Relaxed surfaces of Pd16B3 (C2/c)

Miller indices refer to the conventional cell with roughly a = 16.2 Å, b = 8.1 Å, c = 9.0 Å, beta = 116.7°. A slab's termination, or an adsorbate's site, needn't be the most stable one. Unless it was free, the lattice is the bulk crystal's, which may come from another functional.

A (001) slab with Pd16 beyond the crystal's formula (18 B and 112 Pd atoms), relaxed in r2SCAN:
130
Lattice="9.0592 0 0 1.8017 14.5022 0 0 0 26.429" pbc="T T F"
Pd 7.744 0.395 7.155
Pd 4.945 1.316 7.158
Pd 8.625 3.167 7.209
Pd 5.862 4.08 7.207
B 7.691 4.987 7.225
Pd 9.518 5.9 7.214
Pd 6.792 6.823 7.218
Pd 4.068 7.699 7.158
Pd 1.298 8.674 7.164
Pd 2.265 2.249 7.285
Pd 3.152 4.957 7.275
Pd 7.66 9.572 7.288
Pd 4.968 10.485 7.304
Pd 2.287 11.378 7.31
Pd 8.586 12.214 7.288
Pd 5.835 13.101 7.316
Pd 3.203 14.005 7.319
Pd 3.116 0.414 9.214
B 7.79 0.424 9.163
Pd 0.516 1.391 9.186
B 4.905 1.387 9.168
Pd 6.808 2.297 9.158
Pd 4.036 3.226 9.191
Pd 1.351 4.078 9.157
Pd 5.012 5.828 9.188
Pd 2.244 6.768 9.179
B 4.154 7.674 9.165
Pd 8.535 7.684 9.188
B 1.269 8.646 9.176
Pd 5.937 8.648 9.184
Pd 3.176 9.555 9.182
Pd 9.459 10.488 9.207
Pd 6.768 11.341 9.186
Pd 10.45 13.081 9.217
Pd 7.688 14.012 9.189
Pd 7.701 4.986 9.284
Pd 4.067 12.23 9.253
Pd 7.712 0.459 11.231
Pd 4.987 1.366 11.234
Pd 2.284 2.237 11.215
Pd 8.58 3.148 11.202
B 1.36 4.084 11.213
Pd 5.881 4.062 11.167
Pd 3.205 5.002 11.212
Pd 9.496 5.935 11.207
Pd 6.78 6.81 11.161
Pd 4.082 7.702 11.234
Pd 1.355 8.615 11.239
Pd 7.712 9.482 11.211
Pd 4.943 10.406 11.208
Pd 2.259 11.317 11.17
B 6.786 11.327 11.238
Pd 8.631 12.251 11.224
Pd 5.856 13.175 11.214
Pd 3.161 14.052 11.165
Pd 7.696 14.052 13.137
Pd 3.237 0.491 13.216
Pd 0.429 1.431 13.215
Pd 6.826 2.198 13.213
Pd 4.021 3.145 13.213
B 5.866 3.993 13.221
Pd 7.731 4.976 13.201
Pd 4.955 5.905 13.228
Pd 2.267 6.797 13.153
B 6.82 6.889 13.208
Pd 8.665 7.737 13.216
Pd 5.859 8.683 13.216
Pd 3.197 9.45 13.214
Pd 9.448 10.391 13.213
B 2.233 11.244 13.22
Pd 4.102 12.225 13.212
Pd 10.386 13.159 13.217
B 3.195 14.14 13.209
Pd 1.359 4.084 13.276
Pd 6.791 11.332 13.292
Pd 7.743 0.476 15.221
Pd 4.973 1.399 15.218
Pd 2.271 2.267 15.19
Pd 8.603 3.18 15.195
Pd 3.189 4.947 15.222
Pd 9.48 5.88 15.217
B 2.266 6.798 15.216
Pd 4.106 7.734 15.227
Pd 1.343 8.645 15.214
Pd 7.699 9.516 15.195
Pd 4.974 10.423 15.198
Pd 8.631 12.209 15.215
Pd 5.856 13.133 15.205
B 7.701 14.057 15.191
Pd 5.906 4.071 15.268
Pd 6.805 6.819 15.262
Pd 2.267 11.332 15.264
Pd 3.169 14.067 15.259
Pd 4.985 5.896 17.145
Pd 3.226 0.394 17.222
Pd 0.45 1.327 17.247
Pd 6.748 2.234 17.245
Pd 4.151 3.197 17.241
Pd 1.382 4.114 17.249
Pd 7.674 5.054 17.24
Pd 8.649 7.656 17.238
Pd 3.11 9.491 17.243
Pd 9.57 10.468 17.215
Pd 6.8 11.372 17.24
Pd 4.038 12.303 17.212
Pd 10.42 13.154 17.176
Pd 7.719 14.043 17.243
B 2.357 2.235 17.253
B 8.531 3.208 17.264
Pd 2.275 6.804 17.272
Pd 5.877 8.584 17.271
B 7.78 9.495 17.261
B 4.895 10.458 17.266
Pd 7.718 0.397 19.125
Pd 5.026 1.31 19.141
Pd 1.362 8.633 19.144
Pd 2.225 11.379 19.11
Pd 8.652 12.283 19.113
Pd 5.901 13.17 19.141
Pd 3.141 14.006 19.119
Pd 5.894 4.058 19.211
Pd 3.167 4.982 19.215
B 4.994 5.895 19.204
Pd 9.533 5.925 19.154
Pd 6.823 6.801 19.222
Pd 4.061 7.715 19.22
Pd 2.329 2.208 19.265
Pd 8.617 3.182 19.271
Pd 7.74 9.566 19.271
Pd 4.942 10.487 19.274

A (001) slab with B2Pd24 beyond the crystal's formula (8 B and 56 Pd atoms), relaxed in r2SCAN:
64
Lattice="8.1084 0 0 4.0542 8.1013 0 0 0 26.429" pbc="T T F"
Pd 9.119 5.076 7.187
Pd 0.986 1.005 7.309
B 3.045 1.018 7.274
Pd 5.098 0.993 7.274
Pd 3.047 3.054 7.284
Pd 7.057 7.078 7.325
Pd 7.081 3.013 7.356
Pd 5.059 5.077 7.365
Pd 11.199 7.089 7.38
Pd 7.102 1.003 9.243
Pd 5.071 3.015 9.192
Pd 9.111 3.008 9.228
Pd 7.048 5.059 9.234
B 9.12 5.077 9.193
Pd 9.143 7.139 9.23
Pd 3.028 1.011 9.329
Pd 3.081 5.066 9.251
Pd 5.048 7.085 9.281
Pd 0.98 1.011 11.174
Pd 5.085 0.965 11.218
Pd 2.997 3.045 11.225
B 5.065 3.032 11.24
Pd 7.132 3.033 11.214
Pd 5.061 5.1 11.225
Pd 7.091 7.074 11.158
Pd 11.153 7.11 11.201
Pd 9.127 5.085 11.263
Pd 3.047 5.084 13.139
Pd 3.066 1.034 13.213
Pd 7.018 1.019 13.226
B 0.947 1.086 13.225
Pd 9.124 3.118 13.22
Pd 7.093 4.995 13.209
B 7.162 7.027 13.204
Pd 5.042 7.079 13.216
Pd 9.199 7.094 13.203
Pd 5.062 3.029 13.29
Pd 5.064 1.002 15.228
Pd 3.047 3.012 15.204
Pd 7.09 3.028 15.166
B 3.043 5.081 15.189
Pd 5.112 5.068 15.204
Pd 9.085 5.08 15.215
Pd 11.132 7.147 15.211
Pd 1.018 1.039 15.271
Pd 7.128 7.102 15.255
Pd 3.061 1.027 17.148
Pd 5.08 7.102 17.1
Pd 7.074 0.974 17.198
Pd 5.028 3.047 17.178
B 7.097 3.036 17.236
Pd 9.169 3.054 17.195
Pd 3.037 5.097 17.237
Pd 7.106 5.104 17.201
Pd 9.115 7.11 17.186
Pd 5.018 1.024 19.049
Pd 1.051 1.035 19.104
Pd 3.049 3.035 19.064
Pd 5.061 5.059 19.145
Pd 9.136 5.1 19.073
Pd 7.122 7.108 19.12
Pd 7.098 3.037 19.242
B 5.064 7.095 19.155
Pd 11.119 7.119 19.155

A (001) slab (6 B and 32 Pd atoms), relaxed in RPBE with the first 19 atoms held:
38
Lattice="8.2469 0 0 4.1234 8.2416 0 0 0 20.4957" pbc="T T F"
Pd 3.085 1.007 5.923
Pd 5.122 3.113 5.929
Pd 9.302 3.126 5.948
Pd 5.16 7.221 5.906
B 7.289 7.15 5.949
Pd 9.326 7.199 5.944
B 0.973 1.09 5.952
Pd 7.188 1.057 5.952
Pd 7.217 5.128 5.955
Pd 3.095 5.168 6.052
Pd 9.272 5.145 7.949
Pd 11.347 7.223 7.948
Pd 1.025 1.047 8.014
Pd 5.159 1.011 7.983
Pd 3.066 3.096 7.982
B 5.153 3.096 7.982
Pd 7.238 3.096 7.982
Pd 5.159 5.181 7.981
Pd 7.224 7.21 8.015
Pd 3.095 1.032 9.947
Pd 9.267 3.029 10.039
Pd 3.11 5.131 10.038
B 9.219 5.086 10.047
Pd 7.155 5.15 10.023
Pd 5.21 7.226 10.029
Pd 7.215 1.084 10.05
Pd 5.152 3.08 10.067
Pd 9.262 7.224 10.059
B 11.398 7.269 10.058
B 3.084 1.024 12.026
Pd 3.109 3.086 12.05
Pd 7.179 3.097 11.985
Pd 5.178 5.131 11.974
Pd 5.151 1.03 12.061
Pd 1.021 1.054 12.063
Pd 9.242 5.106 12.089
Pd 7.186 7.209 12.056
Pd 11.378 7.187 12.097

A (001) slab with O added as an adsorbate (6 B, 1 O and 32 Pd atoms), relaxed in RPBE with the first 19 atoms held:
39
Lattice="8.2469 0 0 4.1234 8.2416 0 0 0 20.4957" pbc="T T F"
B 3.086 1.029 5.941
Pd 5.156 1.034 5.94
Pd 1.02 1.057 5.937
Pd 3.108 3.092 5.942
Pd 9.249 5.114 5.923
Pd 7.193 7.211 5.935
Pd 11.372 7.203 5.922
Pd 7.188 3.095 6.015
Pd 5.172 5.142 6.017
Pd 5.152 3.096 7.922
Pd 3.094 1.032 8.015
Pd 7.219 1.091 7.966
Pd 9.274 3.037 7.971
Pd 3.107 5.141 7.971
B 9.214 5.094 7.971
Pd 7.155 5.151 7.963
Pd 5.216 7.218 7.974
Pd 9.263 7.228 7.966
B 11.403 7.275 7.966
Pd 1.036 1.027 9.936
Pd 5.143 1.021 10.014
Pd 3.059 3.093 10.011
B 5.153 3.117 10.027
Pd 7.245 3.116 10.037
Pd 5.163 5.206 10.036
Pd 9.262 5.15 10.044
Pd 7.213 7.193 10.007
Pd 11.361 7.24 10.049
Pd 3.064 5.178 11.934
Pd 9.282 7.233 11.943
B 0.976 1.042 11.994
Pd 3.096 0.959 12.045
Pd 7.18 1.068 12.031
Pd 9.319 3.08 12.026
Pd 7.254 5.087 12.012
Pd 5.104 3.127 12.071
Pd 5.126 7.231 12.066
B 7.421 7.257 12.927
O 6.976 6.54 13.898

A (001) slab with O added as an adsorbate (6 B, 1 O and 32 Pd atoms), relaxed in RPBE with the first 19 atoms held:
39
Lattice="8.2469 0 0 4.1234 8.2416 0 0 0 20.4957" pbc="T T F"
Pd 3.085 1.007 5.923
Pd 5.122 3.113 5.929
Pd 9.302 3.126 5.948
Pd 5.16 7.221 5.906
B 7.289 7.15 5.949
Pd 9.326 7.199 5.944
B 0.973 1.09 5.952
Pd 7.188 1.057 5.952
Pd 7.217 5.128 5.955
Pd 3.095 5.168 6.052
Pd 9.272 5.145 7.949
Pd 11.347 7.223 7.948
Pd 1.025 1.047 8.014
Pd 5.159 1.011 7.983
Pd 3.066 3.096 7.982
B 5.153 3.096 7.982
Pd 7.238 3.096 7.982
Pd 5.159 5.181 7.981
Pd 7.224 7.21 8.015
Pd 3.106 1.012 10.03
Pd 7.202 1.094 10.031
Pd 9.279 3.029 10.022
Pd 3.107 5.144 10.015
Pd 7.146 5.144 10.009
B 9.212 5.096 10.04
Pd 5.21 7.223 10.005
Pd 5.133 3.068 10.061
Pd 9.257 7.229 10.059
B 11.394 7.279 10.052
Pd 1.036 1.048 11.997
Pd 5.268 1.049 12.029
Pd 3.088 3.068 11.993
Pd 7.199 3.106 11.954
Pd 5.156 5.103 11.954
Pd 7.16 7.101 12.006
Pd 9.259 5.092 12.078
Pd 11.408 7.195 12.085
B 2.976 1.11 12.744
O 3.679 0.512 13.665

A (001) slab with O added as an adsorbate (6 B, 1 O and 32 Pd atoms), relaxed in RPBE with the first 19 atoms held:
39
Lattice="8.2469 0 0 4.1234 8.2416 0 0 0 20.4957" pbc="T T F"
B 3.086 1.029 5.941
Pd 5.156 1.034 5.94
Pd 1.02 1.057 5.937
Pd 3.108 3.092 5.942
Pd 9.249 5.114 5.923
Pd 7.193 7.211 5.935
Pd 11.372 7.203 5.922
Pd 7.188 3.095 6.015
Pd 5.172 5.142 6.017
Pd 5.152 3.096 7.922
Pd 3.094 1.032 8.015
Pd 7.219 1.091 7.966
Pd 9.274 3.037 7.971
Pd 3.107 5.141 7.971
B 9.214 5.094 7.971
Pd 7.155 5.151 7.963
Pd 5.216 7.218 7.974
Pd 9.263 7.228 7.966
B 11.403 7.275 7.966
Pd 1.037 1.025 9.935
Pd 5.157 1.006 10.035
Pd 3.065 3.09 10.014
B 5.158 3.103 10.024
Pd 7.249 3.089 10.018
Pd 5.163 5.204 10.014
Pd 9.279 5.17 10.045
Pd 7.24 7.226 10.003
Pd 11.347 7.228 10.066
Pd 3.111 5.154 11.932
Pd 7.203 5.203 11.943
Pd 3.071 1.04 12.027
Pd 7.23 1.049 12.035
B 1.015 1.101 11.995
Pd 9.275 3.148 12.029
Pd 9.399 7.197 12.017
Pd 5.163 3.136 12.067
Pd 5.197 7.226 12.076
B 7.186 7.081 12.894
O 7.961 7.442 13.86

A (001) slab with O added as an adsorbate (6 B, 1 O and 32 Pd atoms), relaxed in RPBE with the first 19 atoms held:
39
Lattice="8.2469 0 0 4.1234 8.2416 0 0 0 20.4957" pbc="T T F"
B 3.086 1.029 5.941
Pd 5.156 1.034 5.94
Pd 1.02 1.057 5.937
Pd 3.108 3.092 5.942
Pd 9.249 5.114 5.923
Pd 7.193 7.211 5.935
Pd 11.372 7.203 5.922
Pd 7.188 3.095 6.015
Pd 5.172 5.142 6.017
Pd 5.152 3.096 7.922
Pd 3.094 1.032 8.015
Pd 7.219 1.091 7.966
Pd 9.274 3.037 7.971
Pd 3.107 5.141 7.971
B 9.214 5.094 7.971
Pd 7.155 5.151 7.963
Pd 5.216 7.218 7.974
Pd 9.263 7.228 7.966
B 11.403 7.275 7.966
Pd 7.217 7.224 9.939
Pd 1.043 1.035 9.974
Pd 5.155 1.013 10.036
Pd 3.067 3.079 10.007
B 5.163 3.105 10.029
Pd 7.253 3.105 10.014
Pd 5.158 5.197 10.042
Pd 9.278 5.17 10.051
Pd 11.366 7.235 10.056
Pd 9.292 3.051 11.944
Pd 3.065 5.148 11.941
Pd 3.055 1.025 12.048
Pd 7.298 1.066 11.959
Pd 7.247 5.166 12.029
B 7.257 7.204 11.998
Pd 9.318 7.245 12.036
Pd 5.156 3.107 12.074
Pd 5.165 7.251 12.067
B 0.884 1.175 13.083
O 1.11 1.045 14.318

A (001) slab with CO added as an adsorbate (6 B, 1 C, 1 O and 32 Pd atoms), relaxed in RPBE with the first 19 atoms held:
40
Lattice="8.2469 0 0 4.1234 8.2416 0 0 0 20.4957" pbc="T T F"
Pd 3.085 1.007 5.923
Pd 5.122 3.113 5.929
Pd 9.302 3.126 5.948
Pd 5.16 7.221 5.906
B 7.289 7.15 5.949
Pd 9.326 7.199 5.944
B 0.973 1.09 5.952
Pd 7.188 1.057 5.952
Pd 7.217 5.128 5.955
Pd 3.095 5.168 6.052
Pd 9.272 5.145 7.949
Pd 11.347 7.223 7.948
Pd 1.025 1.047 8.014
Pd 5.159 1.011 7.983
Pd 3.066 3.096 7.982
B 5.153 3.096 7.982
Pd 7.238 3.096 7.982
Pd 5.159 5.181 7.981
Pd 7.224 7.21 8.015
Pd 3.09 1.035 9.932
Pd 7.221 1.102 10.042
Pd 9.265 3.04 10.043
Pd 3.126 5.136 10.032
B 9.222 5.104 10.045
Pd 7.162 5.154 10.035
Pd 5.216 7.216 10.042
Pd 9.272 7.237 10.043
B 11.407 7.276 10.049
Pd 5.165 3.096 10.069
B 3.087 1.029 12.01
Pd 5.148 1.024 12.044
Pd 1.02 1.053 12.046
Pd 3.092 3.082 12.038
Pd 7.189 3.121 12.084
Pd 5.18 5.131 12.089
Pd 9.278 5.141 12.082
Pd 7.198 7.223 12.056
Pd 11.388 7.207 12.085
C 6.179 4.115 13.479
O 6.164 4.101 14.657

A (001) slab with CO added as an adsorbate (6 B, 1 C, 1 O and 32 Pd atoms), relaxed in RPBE with the first 19 atoms held:
40
Lattice="8.2469 0 0 4.1234 8.2416 0 0 0 20.4957" pbc="T T F"
B 3.086 1.029 5.941
Pd 5.156 1.034 5.94
Pd 1.02 1.057 5.937
Pd 3.108 3.092 5.942
Pd 9.249 5.114 5.923
Pd 7.193 7.211 5.935
Pd 11.372 7.203 5.922
Pd 7.188 3.095 6.015
Pd 5.172 5.142 6.017
Pd 5.152 3.096 7.922
Pd 3.094 1.032 8.015
Pd 7.219 1.091 7.966
Pd 9.274 3.037 7.971
Pd 3.107 5.141 7.971
B 9.214 5.094 7.971
Pd 7.155 5.151 7.963
Pd 5.216 7.218 7.974
Pd 9.263 7.228 7.966
B 11.403 7.275 7.966
Pd 1.029 1.05 9.952
Pd 5.156 1.009 10.028
Pd 3.066 3.109 10.031
B 5.16 3.107 10.025
Pd 7.242 3.109 10.029
Pd 9.285 5.15 10.047
Pd 5.143 5.197 10.042
Pd 7.237 7.205 9.972
Pd 11.343 7.234 10.051
Pd 3.091 1 12.047
B 0.971 1.112 12.013
Pd 7.195 1.087 12.039
Pd 7.21 5.141 12.042
B 7.244 7.153 12.037
Pd 5.11 3.123 12.072
Pd 9.309 3.134 12.058
Pd 3.096 5.197 12.055
Pd 5.155 7.243 12.086
Pd 9.35 7.194 12.111
C 10.426 6.134 13.522
O 10.411 6.15 14.696

A (310) slab with O added as an adsorbate (12 B, 1 O and 64 Pd atoms), relaxed in RPBE with the first 45 atoms held:
77
Lattice="9.164 0 0 -3.7123 14.3933 0 0 0 22.7541" pbc="T T F"
Pd 4.931 3.836 6.026
Pd 5.873 8.727 6.223
Pd 3.074 1.723 6.284
Pd 3.99 6.654 6.512
Pd -2.451 13.896 6.508
Pd 4.946 11.619 6.684
Pd 2.143 4.392 6.77
Pd 0.368 2.165 6.997
Pd 3.077 9.343 6.965
Pd 1.285 7.072 7.175
Pd 3.983 14.383 7.218
B -0.607 14.327 7.273
Pd 2.147 12.079 7.437
Pd -0.564 4.875 7.495
B 4.036 4.86 7.534
B 4.968 9.747 7.704
Pd 0.343 9.861 7.663
Pd 6.747 2.607 7.764
Pd 4.983 0.368 7.968
Pd -1.489 7.542 7.976
Pd -0.566 12.509 8.215
Pd 5.926 5.345 8.316
B 3.96 12.616 8.257
Pd -2.337 10.294 8.495
B -0.566 3.112 8.591
Pd 4.036 3.05 8.616
B 0.376 8.086 8.699
Pd 2.174 0.89 8.882
Pd 4.949 7.989 8.851
Pd 3.082 5.805 9.135
Pd -3.305 13.014 9.064
Pd 4.007 10.752 9.335
Pd 1.302 3.583 9.424
Pd 2.205 8.531 9.586
Pd 8.599 1.312 9.657
Pd 0.342 6.273 9.873
Pd 3.057 13.509 9.885
Pd 1.259 11.23 10.041
Pd 7.671 4.035 10.213
Pd 5.874 1.755 10.369
Pd -0.575 8.992 10.381
Pd 0.332 13.953 10.597
Pd 6.725 6.733 10.668
Pd -1.536 11.681 10.83
Pd 4.923 4.512 10.919
Pd 5.846 9.466 11.122
Pd 3.082 2.238 11.179
Pd 1.265 0.024 11.38
Pd 3.984 7.28 11.404
B -0.615 7.18 11.563
Pd 4.913 12.242 11.627
B 0.325 12.159 11.668
Pd 2.116 4.957 11.762
Pd 2.998 9.932 11.941
Pd 0.351 2.726 12.007
B 4.998 2.651 11.994
Pd 7.675 0.473 12.229
Pd 1.252 7.731 12.278
Pd 2.18 12.668 12.484
Pd -0.55 5.4 12.582
B 3.971 5.519 12.557
B 4.882 10.425 12.712
Pd 0.316 10.406 12.768
Pd 6.869 3.157 12.885
Pd 4.929 0.902 13.037
Pd -1.527 8.22 13.072
Pd -0.647 13.147 13.213
Pd 5.87 5.923 13.278
Pd -2.406 10.948 13.483
B 8.585 1.764 13.628
Pd 4.021 3.639 13.56
Pd 2.21 1.388 13.688
Pd 4.94 8.639 13.741
Pd -3.312 13.618 13.946
Pd 3.067 6.553 14.024
Pd 4.021 11.495 14.21
O -0.096 1.424 14.781

A (310) slab with O added as an adsorbate (12 B, 1 O and 64 Pd atoms), relaxed in RPBE with the first 45 atoms held:
77
Lattice="9.164 0 0 -3.7123 14.3933 0 0 0 22.7541" pbc="T T F"
Pd 4.931 3.836 6.026
Pd 5.873 8.727 6.223
Pd 3.074 1.723 6.284
Pd 3.99 6.654 6.512
Pd -2.451 13.896 6.508
Pd 4.946 11.619 6.684
Pd 2.143 4.392 6.77
Pd 0.368 2.165 6.997
Pd 3.077 9.343 6.965
Pd 1.285 7.072 7.175
Pd 3.983 14.383 7.218
B -0.607 14.327 7.273
Pd 2.147 12.079 7.437
Pd -0.564 4.875 7.495
B 4.036 4.86 7.534
B 4.968 9.747 7.704
Pd 0.343 9.861 7.663
Pd 6.747 2.607 7.764
Pd 4.983 0.368 7.968
Pd -1.489 7.542 7.976
Pd -0.566 12.509 8.215
Pd 5.926 5.345 8.316
B 3.96 12.616 8.257
Pd -2.337 10.294 8.495
B -0.566 3.112 8.591
Pd 4.036 3.05 8.616
B 0.376 8.086 8.699
Pd 2.174 0.89 8.882
Pd 4.949 7.989 8.851
Pd 3.082 5.805 9.135
Pd -3.305 13.014 9.064
Pd 4.007 10.752 9.335
Pd 1.302 3.583 9.424
Pd 2.205 8.531 9.586
Pd 8.599 1.312 9.657
Pd 0.342 6.273 9.873
Pd 3.057 13.509 9.885
Pd 1.259 11.23 10.041
Pd 7.671 4.035 10.213
Pd 5.874 1.755 10.369
Pd -0.575 8.992 10.381
Pd 0.332 13.953 10.597
Pd 6.725 6.733 10.668
Pd -1.536 11.681 10.83
Pd 4.923 4.512 10.919
Pd 5.848 9.466 11.124
Pd 3.09 2.247 11.176
Pd 1.275 0.012 11.354
Pd 3.979 7.28 11.404
B -0.61 7.169 11.565
Pd 4.907 12.236 11.624
B 0.326 12.162 11.67
Pd 2.101 4.954 11.756
Pd 3.008 9.933 11.948
Pd 0.356 2.687 11.975
B 5.018 2.674 12.017
Pd 7.713 0.487 12.221
Pd 1.253 7.731 12.277
Pd 2.184 12.672 12.48
Pd -0.578 5.383 12.567
B 3.953 5.512 12.552
B 4.895 10.43 12.723
Pd 0.325 10.407 12.764
Pd 6.817 3.123 12.915
Pd 4.929 0.887 13.016
Pd -1.524 8.211 13.068
Pd -0.658 13.15 13.221
Pd 5.848 5.921 13.278
Pd -2.386 10.92 13.491
Pd 3.958 3.635 13.562
Pd 2.107 1.395 13.653
Pd 4.941 8.637 13.743
B -0.125 1.476 13.826
Pd -3.348 13.694 13.89
Pd 3.063 6.553 14.025
Pd 4.039 11.513 14.217
O 8.337 2.184 14.641

A (310) slab (12 B and 64 Pd atoms), relaxed in RPBE with the first 45 atoms held:
76
Lattice="9.164 0 0 -3.7123 14.3933 0 0 0 22.7541" pbc="T T F"
Pd 4.931 3.836 6.026
Pd 5.873 8.727 6.223
Pd 3.074 1.723 6.284
Pd 3.99 6.654 6.512
Pd -2.451 13.896 6.508
Pd 4.946 11.619 6.684
Pd 2.143 4.392 6.77
Pd 0.368 2.165 6.997
Pd 3.077 9.343 6.965
Pd 1.285 7.072 7.175
Pd 3.983 14.383 7.218
B -0.607 14.327 7.273
Pd 2.147 12.079 7.437
Pd -0.564 4.875 7.495
B 4.036 4.86 7.534
B 4.968 9.747 7.704
Pd 0.343 9.861 7.663
Pd 6.747 2.607 7.764
Pd 4.983 0.368 7.968
Pd -1.489 7.542 7.976
Pd -0.566 12.509 8.215
Pd 5.926 5.345 8.316
B 3.96 12.616 8.257
Pd -2.337 10.294 8.495
B -0.566 3.112 8.591
Pd 4.036 3.05 8.616
B 0.376 8.086 8.699
Pd 2.174 0.89 8.882
Pd 4.949 7.989 8.851
Pd 3.082 5.805 9.135
Pd -3.305 13.014 9.064
Pd 4.007 10.752 9.335
Pd 1.302 3.583 9.424
Pd 2.205 8.531 9.586
Pd 8.599 1.312 9.657
Pd 0.342 6.273 9.873
Pd 3.057 13.509 9.885
Pd 1.259 11.23 10.041
Pd 7.671 4.035 10.213
Pd 5.874 1.755 10.369
Pd -0.575 8.992 10.381
Pd 0.332 13.953 10.597
Pd 6.725 6.733 10.668
Pd -1.536 11.681 10.83
Pd 4.923 4.512 10.919
Pd 5.843 9.467 11.121
Pd 3.074 2.253 11.19
Pd 3.982 7.288 11.399
Pd -2.406 14.379 11.37
B -0.612 7.186 11.555
Pd 4.891 12.233 11.639
B 0.33 12.156 11.663
Pd 2.101 4.978 11.756
Pd 3 9.932 11.937
B 4.971 2.656 11.996
Pd 0.334 2.767 12.036
Pd 7.662 0.518 12.286
Pd 1.25 7.738 12.278
B 3.957 5.53 12.544
Pd 2.177 12.674 12.491
Pd -0.577 5.415 12.593
B 4.888 10.426 12.717
Pd 6.781 3.204 12.817
Pd 0.327 10.404 12.769
B 0.378 0.948 12.978
Pd 4.952 0.899 13.047
Pd -1.531 8.213 13.069
Pd 5.847 5.946 13.286
Pd -0.605 13.122 13.252
Pd -2.382 10.894 13.483
Pd 3.98 3.665 13.566
Pd 2.217 1.39 13.748
Pd 4.926 8.64 13.749
Pd 3.053 6.564 14.02
Pd -3.308 13.562 13.976
Pd 3.989 11.452 14.224

A (310) slab with CO added as an adsorbate (12 B, 1 C, 1 O and 64 Pd atoms), relaxed in RPBE with the first 45 atoms held:
78
Lattice="9.164 0 0 -3.7123 14.3933 0 0 0 22.7541" pbc="T T F"
Pd 4.931 3.836 6.026
Pd 5.873 8.727 6.223
Pd 3.074 1.723 6.284
Pd 3.99 6.654 6.512
Pd -2.451 13.896 6.508
Pd 4.946 11.619 6.684
Pd 2.143 4.392 6.77
Pd 0.368 2.165 6.997
Pd 3.077 9.343 6.965
Pd 1.285 7.072 7.175
Pd 3.983 14.383 7.218
B -0.607 14.327 7.273
Pd 2.147 12.079 7.437
Pd -0.564 4.875 7.495
B 4.036 4.86 7.534
B 4.968 9.747 7.704
Pd 0.343 9.861 7.663
Pd 6.747 2.607 7.764
Pd 4.983 0.368 7.968
Pd -1.489 7.542 7.976
Pd -0.566 12.509 8.215
Pd 5.926 5.345 8.316
B 3.96 12.616 8.257
Pd -2.337 10.294 8.495
B -0.566 3.112 8.591
Pd 4.036 3.05 8.616
B 0.376 8.086 8.699
Pd 2.174 0.89 8.882
Pd 4.949 7.989 8.851
Pd 3.082 5.805 9.135
Pd -3.305 13.014 9.064
Pd 4.007 10.752 9.335
Pd 1.302 3.583 9.424
Pd 2.205 8.531 9.586
Pd 8.599 1.312 9.657
Pd 0.342 6.273 9.873
Pd 3.057 13.509 9.885
Pd 1.259 11.23 10.041
Pd 7.671 4.035 10.213
Pd 5.874 1.755 10.369
Pd -0.575 8.992 10.381
Pd 0.332 13.953 10.597
Pd 6.725 6.733 10.668
Pd -1.536 11.681 10.83
Pd 4.923 4.512 10.919
Pd 5.83 9.467 11.126
Pd 3.072 2.249 11.188
Pd 3.983 7.267 11.405
Pd -2.412 14.373 11.377
B -0.594 7.171 11.537
B 0.324 12.178 11.655
Pd 4.909 12.196 11.662
Pd 2.097 4.957 11.757
Pd 2.968 9.905 11.92
B 4.967 2.649 11.995
Pd 0.322 2.761 12.036
Pd 7.663 0.49 12.282
Pd 1.255 7.69 12.269
B 3.948 5.512 12.549
Pd 2.182 12.635 12.478
Pd -0.593 5.413 12.59
B 4.824 10.367 12.708
Pd 6.78 3.182 12.818
Pd 0.333 10.347 12.809
B 0.371 0.948 12.976
Pd 4.957 0.883 13.035
Pd -1.575 8.191 13.12
Pd -0.589 13.123 13.25
Pd 5.84 5.913 13.293
Pd -2.369 10.916 13.532
Pd 3.983 3.641 13.572
Pd 2.216 1.383 13.74
Pd 4.882 8.614 13.754
Pd 3.041 6.508 14.041
Pd -3.309 13.566 13.991
Pd 4.01 11.433 14.23
C -0.897 9.743 14.409
O -0.598 9.624 15.554
